Relaxed surfaces of BaO (F-43m)

Miller indices refer to the conventional cell with roughly a = 6.0 Å. A slab's termination, or an adsorbate's site, needn't be the most stable one. Unless it was free, the lattice is the bulk crystal's, which may come from another functional.

A (100) slab (10 Ba and 10 O atoms), relaxed in r2SCAN+rVV10:
20
Lattice="5.8966 0 0 0 5.8966 0 0 0 30.5415" pbc="T T F"
O 1.474 4.422 8.73
Ba 5.853 0.046 9.415
Ba 2.992 2.903 9.415
O 1.474 1.474 10.857
O 4.422 4.422 10.852
Ba 0.019 2.971 12.318
Ba 2.929 5.874 12.318
O 4.422 1.474 13.767
O 1.474 4.422 13.824
Ba 0 0.018 15.271
Ba 2.948 2.93 15.271
O 4.422 4.422 16.718
O 1.474 1.474 16.775
Ba 5.878 2.971 18.223
Ba 2.967 5.874 18.223
O 4.422 1.474 19.685
O 1.474 4.422 19.69
Ba 0.044 0.046 21.126
Ba 2.904 2.903 21.126
O 4.422 4.422 21.812

A (100) slab (10 Ba and 10 O atoms), relaxed in r2SCAN+rVV10:
20
Lattice="5.8966 0 0 0 5.8966 0 0 0 30.5415" pbc="T T F"
Ba 0 0 7.946
O 1.238 1.229 9.38
O 4.659 4.668 9.38
Ba 2.948 0 10.838
Ba 0 2.948 10.826
O 4.393 1.516 12.317
O 1.503 4.38 12.317
Ba 0 0 13.761
Ba 2.948 2.948 13.831
O 1.474 1.427 15.271
O 4.422 4.469 15.271
Ba 0 2.948 16.711
Ba 2.948 0 16.781
O 4.452 1.516 18.224
O 1.445 4.38 18.224
Ba 0 0 19.703
Ba 2.948 2.948 19.715
O 1.711 1.229 21.162
O 4.186 4.668 21.162
Ba 2.948 0 22.596

A (100) slab with Ba beyond the crystal's formula (5 Ba and 4 O atoms, net moment 0.2 μB), relaxed in r2SCAN+rVV10:
9
Lattice="4.1695 0 0 0 4.1695 0 0 0 27.5932" pbc="T T F"
Ba 0 0 7.945
O 0 2.085 9.317
Ba 2.085 2.085 10.836
O 2.085 0 12.315
Ba 0 0 13.797
O 0 2.085 15.278
Ba 2.085 2.085 16.757
O 2.085 0 18.277
Ba 0 0 19.648
